Relaxed structures: I-42d AgGaTe2(110) on P-3m1 TiS2(0001)

2 cells of AgGaTe2(110) on 11 of TiS2(0001), with [1-10] along [5-4-10]; the film is strained by +4.2% and −1.3% in the plane and −1.2% along its normal. The learned potential PET-MAD placed the film on the substrate, for up to three pairs of terminations. DFT then relaxed up to 6 Å on each side of the interface, with the rest of the substrate held and the rest of the film rigid, and the same atoms of each slab alone.

The interface (20 Ag, 20 Ga, 88 S, 40 Te and 44 Ti atoms), relaxed in r2SCAN+rVV10:
212
Lattice="-1.7061 8.8651 0 -11.9426 -2.955 0 0 0 57.6" pbc="T T F"
S -10.238 -1.976 6.963
S -11.944 0.979 6.963
S -8.532 0.979 6.963
S -5.12 0.979 6.963
S -1.708 0.979 6.963
S -10.238 3.934 6.963
S -6.826 3.934 6.963
S -3.414 3.934 6.963
S -8.532 6.889 6.963
S -5.12 6.889 6.963
S -1.708 6.889 6.963
Ti -10.242 -0.013 8.375
Ti -6.829 -0.013 8.375
Ti -3.417 -0.013 8.375
Ti -11.947 2.942 8.375
Ti -8.535 2.942 8.375
Ti -5.123 2.942 8.375
Ti -1.711 2.942 8.375
Ti -10.242 5.897 8.375
Ti -6.829 5.897 8.375
Ti -3.417 5.897 8.375
Ti -1.711 8.852 8.375
S -11.944 -0.99 9.779
S -8.532 -0.99 9.779
S -5.12 -0.99 9.779
S -10.238 1.965 9.779
S -6.826 1.965 9.779
S -3.414 1.965 9.779
S -11.944 4.92 9.779
S -8.532 4.92 9.779
S -5.12 4.92 9.779
S -1.708 4.92 9.779
S -3.414 7.875 9.779
S -10.236 -1.97 12.689
S -11.943 0.985 12.689
S -8.53 0.985 12.689
S -5.118 0.985 12.689
S -1.706 0.985 12.689
S -10.236 3.94 12.689
S -6.824 3.94 12.689
S -3.412 3.94 12.689
S -8.53 6.895 12.689
S -5.118 6.895 12.689
S -1.706 6.895 12.689
Ti -10.236 0 14.096
Ti -6.824 0 14.096
Ti -3.412 0 14.096
Ti 0 0 14.096
Ti -11.943 2.955 14.096
Ti -8.53 2.955 14.096
Ti -5.118 2.955 14.096
Ti -1.706 2.955 14.096
Ti -10.236 5.91 14.096
Ti -6.824 5.91 14.096
Ti -3.412 5.91 14.096
S -11.943 -0.985 15.502
S -8.53 -0.985 15.502
S -5.118 -0.985 15.502
S -10.236 1.97 15.502
S -6.824 1.97 15.502
S -3.412 1.97 15.502
S -11.943 4.925 15.502
S -8.53 4.925 15.502
S -5.118 4.925 15.502
S -1.706 4.925 15.502
S -3.412 7.88 15.502
S -10.236 -1.97 18.413
S -11.943 0.985 18.413
S -8.53 0.985 18.413
S -5.118 0.985 18.413
S -1.706 0.985 18.413
S -10.236 3.94 18.413
S -6.824 3.94 18.413
S -3.412 3.94 18.413
S -8.53 6.895 18.413
S -5.118 6.895 18.413
S -1.706 6.895 18.413
Ti -10.236 0 19.82
Ti -6.824 0 19.82
Ti -3.412 0 19.82
Ti 0 0 19.82
Ti -11.943 2.955 19.82
Ti -8.53 2.955 19.82
Ti -5.118 2.955 19.82
Ti -1.706 2.955 19.82
Ti -10.236 5.91 19.82
Ti -6.824 5.91 19.82
Ti -3.412 5.91 19.82
S -11.943 -0.985 21.226
S -8.53 -0.985 21.226
S -5.118 -0.985 21.226
S -10.236 1.97 21.226
S -6.824 1.97 21.226
S -3.412 1.97 21.226
S -11.943 4.925 21.226
S -8.53 4.925 21.226
S -5.118 4.925 21.226
S -1.706 4.925 21.226
S -3.412 7.88 21.226
S -10.241 -1.947 24.14
S -11.934 1.006 24.144
S -8.534 1.006 24.132
S -5.102 1.007 24.135
S -1.702 1.007 24.143
S -10.243 3.96 24.132
S -6.814 3.972 24.124
S -3.408 3.965 24.13
S -8.528 6.923 24.125
S -5.112 6.925 24.135
S -1.694 6.919 24.15
Ti -11.944 -2.937 25.548
Ti -10.23 0.022 25.542
Ti -6.817 0.025 25.514
Ti -8.525 2.983 25.523
Ti -5.115 2.983 25.529
Ti -1.702 2.971 25.534
Ti -10.238 5.931 25.53
Ti -6.819 5.939 25.523
Ti -3.411 5.934 25.528
Ti -3.406 0.024 25.561
Ti -11.933 2.971 25.557
S -8.52 -0.968 26.939
S -6.82 2.003 26.916
S -1.702 4.931 26.933
S -8.524 4.95 26.91
S -3.412 7.9 26.948
S -11.934 -0.963 26.957
S -5.125 -0.965 26.956
S -10.224 1.994 26.965
S -3.412 1.999 26.956
S -11.933 4.948 26.967
S -5.114 4.953 26.957
Te -7.39 0.462 29.918
Te -2.183 6.386 29.912
Te -1.405 1.668 30.256
Te -8.256 4.609 30.311
Ag -12.654 1.335 30.819
Ag -7.585 7.254 30.8
Ga -6.628 2.646 30.89
Ga -13.427 5.63 30.885
Ag -8.541 -0.03 32.346
Ag -3.437 5.924 32.302
Te -4.645 3.336 32.4
Ga -2.814 1.435 32.46
Ga -9.649 4.377 32.516
Te -11.477 6.281 32.452
Te -5.517 7.816 32.548
Te -10.615 1.888 32.589
Te -1.304 1.928 34.6
Te -8.107 4.887 34.621
Ga -12.145 1.407 34.676
Ag -6.193 2.862 34.679
Ag -13.054 5.802 34.712
Te -2.125 6.166 34.75
Ga -7.011 7.324 34.666
Te -7.218 0.27 34.765
Te -10.658 1.746 36.83
Te -5.54 7.656 36.83
Ga -8.74 -0.054 36.913
Ag -2.788 1.374 36.877
Ag -9.612 4.329 36.877
Ga -3.622 5.856 36.913
Te -4.687 3.4 36.972
Te -11.511 6.355 36.972
Te -7.242 0.443 39.03
Te -2.123 6.353 39.03
Ag -12.168 1.37 39.122
Ga -6.183 2.902 39.091
Ga -13.007 5.857 39.091
Ag -7.05 7.28 39.122
Te -1.279 1.746 39.17
Te -8.104 4.701 39.17
Te -4.687 3.223 41.243
Te -11.511 6.178 41.243
Ag -8.759 -0.103 41.29
Ga -2.769 1.424 41.326
Ga -9.593 4.379 41.326
Ag -3.641 5.807 41.29
Te -10.658 1.923 41.385
Te -5.54 7.833 41.385
Te -1.27 1.92 43.443
Te -8.095 4.875 43.443
Ga -12.154 1.425 43.504
Ag -6.197 2.847 43.535
Ag -13.021 5.802 43.535
Ga -7.036 7.335 43.504
Te -7.251 0.268 43.583
Te -2.132 6.178 43.583
Ga -8.74 -0.054 45.739
Ag -2.788 1.374 45.703
Te -10.658 1.746 45.656
Ag -9.612 4.329 45.703
Ga -3.622 5.856 45.739
Te -5.54 7.656 45.656
Te -4.687 3.4 45.798
Te -11.511 6.355 45.798
Te -7.188 0.421 47.821
Te -2.07 6.331 47.821
Ga -6.255 2.917 47.89
Ga -13.079 5.872 47.89
Te -1.255 1.864 47.991
Te -8.08 4.819 47.991
Ag -11.888 1.481 48.167
Ag -6.77 7.391 48.167
Ag -9.367 -0.004 49.456
Ag -4.248 5.907 49.456
Ga -3.224 1.218 49.564
Ga -10.049 4.173 49.564
Te -4.846 3.202 50.083
Te -11.67 6.157 50.083
Te -3.935 -0.933 50.651
Te -10.759 2.022 50.651

The strained slab of I-42d AgGaTe2(110) alone (20 Ag, 20 Ga and 40 Te atoms), relaxed in r2SCAN+rVV10:
80
Lattice="-1.7061 8.8651 0 -11.9426 -2.955 0 0 0 34.56" pbc="T T F"
Te -7.331 0.556 6.857
Te -2.213 6.468 6.857
Te -1.411 1.765 7.401
Te -8.235 4.719 7.4
Ga -6.642 2.714 7.941
Ga -13.466 5.67 7.941
Ag -5.954 -1.467 8.037
Ag -12.78 1.49 8.038
Ag -8.478 -0.002 9.305
Ag -3.359 5.908 9.305
Te -4.679 3.356 9.508
Te -11.503 6.311 9.508
Ga -2.839 1.462 9.582
Ga -9.664 4.417 9.581
Te -10.593 1.912 9.658
Te -5.475 7.822 9.658
Te -1.296 1.95 11.693
Te -8.12 4.905 11.693
Te -7.239 0.263 11.809
Ga -12.127 1.426 11.753
Ag -6.228 2.858 11.794
Ag -13.052 5.813 11.794
Te -2.121 6.173 11.809
Ga -7.009 7.336 11.753
Te -10.653 1.759 13.91
Te -5.535 7.668 13.91
Ga -8.735 -0.041 13.993
Ag -2.783 1.387 13.958
Ag -9.607 4.342 13.958
Ga -3.617 5.869 13.993
Te -4.681 3.413 14.053
Te -11.505 6.368 14.053
Te -7.236 0.455 16.11
Te -2.118 6.365 16.11
Ag -12.163 1.383 16.202
Ga -6.178 2.915 16.171
Ga -13.002 5.87 16.171
Ag -7.045 7.293 16.202
Te -1.274 1.758 16.25
Te -8.098 4.713 16.25
Te -4.681 3.236 18.323
Te -11.506 6.191 18.323
Ag -8.754 -0.09 18.371
Ga -2.764 1.437 18.406
Ga -9.588 4.392 18.406
Ag -3.636 5.82 18.371
Te -10.652 1.935 18.466
Te -5.534 7.845 18.466
Te -1.265 1.933 20.523
Te -8.089 4.888 20.523
Ga -12.149 1.437 20.584
Ag -6.192 2.86 20.615
Ag -13.016 5.815 20.615
Ga -7.031 7.347 20.584
Te -7.245 0.281 20.663
Te -2.127 6.191 20.663
Te -10.653 1.759 22.736
Te -5.535 7.668 22.736
Ga -8.735 -0.041 22.819
Ag -2.783 1.387 22.784
Ag -9.607 4.342 22.784
Ga -3.617 5.869 22.819
Te -4.681 3.413 22.879
Te -11.505 6.368 22.879
Te -7.182 0.433 24.902
Te -2.064 6.343 24.902
Ga -6.249 2.93 24.97
Ga -13.074 5.885 24.97
Te -1.25 1.877 25.071
Te -8.074 4.832 25.071
Ag -11.883 1.494 25.248
Ag -6.765 7.404 25.248
Ag -9.361 0.009 26.536
Ag -4.243 5.919 26.536
Ga -3.219 1.231 26.644
Ga -10.043 4.186 26.644
Te -4.84 3.215 27.163
Te -11.665 6.17 27.163
Te -3.93 -0.92 27.732
Te -10.754 2.035 27.732
